Relaxed structures: P4/mmm MnGa(001) on Pnma LaScO3(100)

6 cells of MnGa(001) on 1 of LaScO3(100), with [100] along [001]; the film is strained by +2.5% and −2.6% in the plane and +0.0% along its normal. The learned potential PET-MAD placed the film on the substrate, for up to three pairs of terminations. DFT then relaxed up to 6 Å on each side of the interface, with the rest of the substrate held and the rest of the film rigid, and the same atoms of each slab alone.

The interface (24 Ga, 14 La, 24 Mn, 42 O and 14 Sc atoms), relaxed in r2SCAN+rVV10:
118
Lattice="5.6724 0 0 0 8.0829 0 0 0 48" pbc="T T F"
O 3.719 0.116 7.174
O 3.719 3.926 7.171
O 0.506 2.023 7.804
La 2.951 6.065 7.89
Sc 5.505 0.099 8.111
Sc 5.503 3.946 8.11
La 2.805 2.026 8.202
O 5.271 6.064 8.189
O 1.635 4.442 9.207
O 1.635 7.681 9.207
O 4.559 0.4 9.825
O 4.556 3.637 9.823
O 2.276 2.022 10.724
La 0.1 6.063 10.651
Sc 2.808 0.011 10.913
Sc 2.808 4.032 10.914
O 3.377 6.063 11.045
La 5.62 2.022 11.225
O 1.157 4.469 12.111
O 1.157 7.655 12.111
O 3.993 0.427 12.643
O 3.993 3.614 12.643
O 0.564 2.021 13.636
La 2.774 6.062 13.57
Sc 0 0 13.823
Sc 0 4.041 13.823
O 5.108 6.062 14.011
La 2.898 2.021 14.077
O 1.679 4.469 15.004
O 1.679 7.655 15.004
O 4.516 0.427 15.536
O 4.516 3.614 15.536
O 2.272 2.021 16.529
La 0.062 6.062 16.463
Sc 2.836 0 16.716
Sc 2.836 4.041 16.716
O 3.4 6.062 16.904
La 5.61 2.021 16.97
O 1.157 4.469 17.897
O 1.157 7.655 17.897
O 3.993 0.427 18.429
O 3.993 3.614 18.429
O 0.564 2.021 19.422
La 2.774 6.062 19.356
Sc 0 0 19.61
Sc 0 4.041 19.61
O 5.108 6.062 19.797
La 2.898 2.021 19.863
O 1.679 4.469 20.79
O 1.679 7.655 20.79
O 4.507 0.421 21.304
O 4.507 3.62 21.304
La 0.075 6.062 22.244
O 2.324 2.021 22.375
Sc 2.848 4.054 22.491
Sc 2.848 8.07 22.491
O 3.398 6.062 22.624
La 5.62 2.021 22.744
O 1.166 4.484 23.685
O 1.166 7.641 23.684
O 4.023 0.327 24.228
O 4.023 3.716 24.229
O 0.5 2.022 25.048
La 2.822 6.063 25.063
La 2.809 2.021 25.435
Sc 0.055 4.063 25.458
Sc 0.055 8.062 25.458
O 5.119 6.063 25.746
O 1.843 4.328 26.433
O 1.845 7.803 26.428
Mn 4.718 6.06 27.85
Mn 1.821 6.058 28.098
Mn 1.603 0.649 28.171
Mn 1.603 3.387 28.172
Mn 4.466 0.712 28.309
Mn 4.466 3.325 28.309
Ga 0.29 2.018 30.024
Ga 3.03 2.018 30.024
Ga 0.247 4.745 29.966
Ga 3.114 4.739 29.967
Ga 0.247 7.375 29.965
Ga 3.113 7.38 29.966
Mn 1.67 0.661 31.818
Mn 4.506 0.664 31.788
Mn 1.67 3.376 31.818
Mn 4.506 3.373 31.789
Mn 1.688 6.06 31.771
Mn 4.521 6.06 31.829
Ga 0.26 2.018 33.609
Ga 3.096 2.018 33.609
Ga 0.26 4.713 33.609
Ga 3.096 4.713 33.609
Ga 0.26 7.407 33.609
Ga 3.096 7.407 33.609
Mn 1.678 0.671 35.43
Mn 4.514 0.671 35.43
Mn 1.678 3.366 35.43
Mn 4.514 3.366 35.43
Mn 1.678 6.06 35.43
Mn 4.514 6.06 35.43
Ga 0.26 2.018 37.252
Ga 3.096 2.018 37.252
Ga 0.26 4.713 37.252
Ga 3.096 4.713 37.252
Ga 0.26 7.407 37.252
Ga 3.096 7.407 37.252
Mn 1.678 0.671 39.073
Mn 4.514 0.671 39.073
Mn 1.678 3.366 39.073
Mn 4.514 3.366 39.073
Mn 1.678 6.06 39.073
Mn 4.514 6.06 39.073
Ga 0.26 2.018 40.894
Ga 3.096 2.018 40.894
Ga 0.26 4.713 40.894
Ga 3.096 4.713 40.894
Ga 0.26 7.407 40.894
Ga 3.096 7.407 40.894

The strained slab of P4/mmm MnGa(001) alone (24 Ga and 24 Mn atoms), relaxed in r2SCAN+rVV10:
48
Lattice="5.6724 0 0 0 8.0829 0 0 0 25.92" pbc="T T F"
Mn 1.662 0.664 6.585
Mn 4.498 0.664 6.585
Mn 1.662 3.358 6.585
Mn 4.498 3.358 6.585
Mn 1.662 6.052 6.585
Mn 4.498 6.052 6.585
Ga 0.244 2.011 8.407
Ga 3.08 2.011 8.407
Ga 0.244 4.705 8.407
Ga 3.08 4.705 8.407
Ga 0.244 7.4 8.407
Ga 3.08 7.4 8.407
Mn 1.662 0.664 10.228
Mn 4.498 0.664 10.228
Mn 1.662 3.358 10.228
Mn 4.498 3.358 10.228
Mn 1.662 6.052 10.228
Mn 4.498 6.052 10.228
Ga 0.244 2.011 12.049
Ga 3.08 2.011 12.049
Ga 0.244 4.705 12.049
Ga 3.08 4.705 12.049
Ga 0.244 7.4 12.049
Ga 3.08 7.4 12.049
Mn 1.662 0.664 13.871
Mn 4.498 0.664 13.871
Mn 1.662 3.358 13.871
Mn 4.498 3.358 13.871
Mn 1.662 6.052 13.871
Mn 4.498 6.052 13.871
Ga 0.244 2.011 15.692
Ga 3.08 2.011 15.692
Ga 0.244 4.705 15.692
Ga 3.08 4.705 15.692
Ga 0.244 7.4 15.692
Ga 3.08 7.4 15.692
Mn 1.662 0.664 17.513
Mn 4.498 0.664 17.513
Mn 1.662 3.358 17.513
Mn 4.498 3.358 17.513
Mn 1.662 6.052 17.513
Mn 4.498 6.052 17.513
Ga 0.244 2.011 19.334
Ga 3.08 2.011 19.334
Ga 0.244 4.705 19.334
Ga 3.08 4.705 19.334
Ga 0.244 7.4 19.334
Ga 3.08 7.4 19.334

The interface (24 Ga, 14 La, 24 Mn, 42 O and 14 Sc atoms), relaxed in r2SCAN+rVV10:
118
Lattice="5.6724 0 0 0 8.0829 0 0 0 48" pbc="T T F"
O 3.719 0.116 7.098
O 3.719 3.926 7.095
O 0.506 2.023 7.729
La 2.951 6.065 7.814
Sc 5.505 0.099 8.035
Sc 5.503 3.946 8.034
La 2.805 2.026 8.126
O 5.271 6.064 8.114
O 1.635 4.442 9.131
O 1.635 7.681 9.132
O 4.559 0.4 9.749
O 4.556 3.637 9.748
O 2.276 2.022 10.648
La 0.1 6.063 10.575
Sc 2.808 0.011 10.838
Sc 2.808 4.032 10.839
O 3.377 6.063 10.969
La 5.62 2.022 11.15
O 1.157 4.469 12.035
O 1.157 7.655 12.035
O 3.993 0.427 12.568
O 3.993 3.614 12.568
La 2.774 6.062 13.494
O 0.564 2.021 13.56
Sc 0 0 13.748
Sc 0 4.041 13.748
O 5.108 6.062 13.936
La 2.898 2.021 14.002
O 1.679 4.469 14.928
O 1.679 7.655 14.928
O 4.516 0.427 15.461
O 4.516 3.614 15.461
La 0.062 6.062 16.387
O 2.272 2.021 16.453
Sc 2.836 0 16.641
Sc 2.836 4.041 16.641
O 3.4 6.062 16.829
La 5.61 2.021 16.895
O 1.157 4.469 17.821
O 1.157 7.655 17.821
O 3.993 0.427 18.354
O 3.993 3.614 18.354
O 0.564 2.021 19.346
La 2.774 6.062 19.28
Sc 0 0 19.534
Sc 0 4.041 19.534
O 5.108 6.062 19.722
La 2.898 2.021 19.788
O 1.679 4.469 20.715
O 1.679 7.655 20.715
O 4.514 0.41 21.242
O 4.514 3.629 21.242
O 2.316 2.019 22.247
La 0.039 6.061 22.227
Sc 2.833 4.042 22.396
Sc 2.833 8.08 22.397
La 5.628 2.019 22.642
O 3.327 6.061 22.581
O 1.124 4.333 23.54
O 1.123 7.788 23.541
O 3.921 0.386 24.182
O 3.922 3.65 24.181
La 2.856 6.059 25.032
O 5.192 6.059 24.958
O 0.409 2.018 25.051
Sc 0.004 4.103 25.233
Sc 0.004 8.016 25.234
La 2.708 2.019 25.404
O 1.733 4.353 26.313
O 1.73 7.757 26.316
Ga 4.456 4.65 28.112
Ga 4.455 7.437 28.115
Ga 4.476 2.001 28.171
Ga 1.613 4.634 28.186
Ga 1.613 7.457 28.187
Ga 1.606 2.003 28.498
Mn 0.19 6.044 29.901
Mn 3.057 6.044 29.881
Mn 0.149 0.629 30.026
Mn 3.07 0.624 30.024
Mn 0.149 3.376 30.026
Mn 3.071 3.382 30.022
Ga 1.61 2.002 31.754
Ga 4.441 2.002 31.799
Ga 1.609 4.717 31.755
Ga 4.444 4.724 31.777
Ga 1.609 7.369 31.756
Ga 4.444 7.363 31.777
Mn 0.189 0.655 33.577
Mn 3.025 0.655 33.577
Mn 0.189 3.349 33.577
Mn 3.025 3.349 33.577
Mn 0.189 6.043 33.577
Mn 3.025 6.043 33.577
Ga 1.607 2.002 35.398
Ga 4.443 2.002 35.398
Ga 1.607 4.696 35.398
Ga 4.443 4.696 35.398
Ga 1.607 7.391 35.398
Ga 4.443 7.391 35.398
Mn 0.189 0.655 37.22
Mn 3.025 0.655 37.22
Mn 0.189 3.349 37.22
Mn 3.025 3.349 37.22
Mn 0.189 6.043 37.22
Mn 3.025 6.043 37.22
Ga 1.607 2.002 39.041
Ga 4.443 2.002 39.041
Ga 1.607 4.696 39.041
Ga 4.443 4.696 39.041
Ga 1.607 7.391 39.041
Ga 4.443 7.391 39.041
Mn 0.189 0.655 40.862
Mn 3.025 0.655 40.862
Mn 0.189 3.349 40.862
Mn 3.025 3.349 40.862
Mn 0.189 6.043 40.862
Mn 3.025 6.043 40.862

The strained slab of P4/mmm MnGa(001) alone (24 Ga and 24 Mn atoms), relaxed in r2SCAN+rVV10:
48
Lattice="5.6724 0 0 0 8.0829 0 0 0 25.92" pbc="T T F"
Ga 1.587 2.001 6.585
Ga 4.424 2.001 6.585
Ga 1.587 4.695 6.585
Ga 4.424 4.695 6.585
Ga 1.587 7.389 6.585
Ga 4.424 7.389 6.585
Mn 0.169 0.654 8.407
Mn 3.006 0.654 8.407
Mn 0.169 3.348 8.407
Mn 3.006 3.348 8.407
Mn 0.169 6.042 8.407
Mn 3.006 6.042 8.407
Ga 1.587 2.001 10.228
Ga 4.424 2.001 10.228
Ga 1.587 4.695 10.228
Ga 4.424 4.695 10.228
Ga 1.587 7.389 10.228
Ga 4.424 7.389 10.228
Mn 0.169 0.654 12.049
Mn 3.006 0.654 12.049
Mn 0.169 3.348 12.049
Mn 3.006 3.348 12.049
Mn 0.169 6.042 12.049
Mn 3.006 6.042 12.049
Ga 1.587 2.001 13.871
Ga 4.424 2.001 13.871
Ga 1.587 4.695 13.871
Ga 4.424 4.695 13.871
Ga 1.587 7.389 13.871
Ga 4.424 7.389 13.871
Mn 0.169 0.654 15.692
Mn 3.006 0.654 15.692
Mn 0.169 3.348 15.692
Mn 3.006 3.348 15.692
Mn 0.169 6.042 15.692
Mn 3.006 6.042 15.692
Ga 1.587 2.001 17.513
Ga 4.424 2.001 17.513
Ga 1.587 4.695 17.513
Ga 4.424 4.695 17.513
Ga 1.587 7.389 17.513
Ga 4.424 7.389 17.513
Mn 0.169 0.654 19.334
Mn 3.006 0.654 19.334
Mn 0.169 3.348 19.334
Mn 3.006 3.348 19.334
Mn 0.169 6.042 19.334
Mn 3.006 6.042 19.334
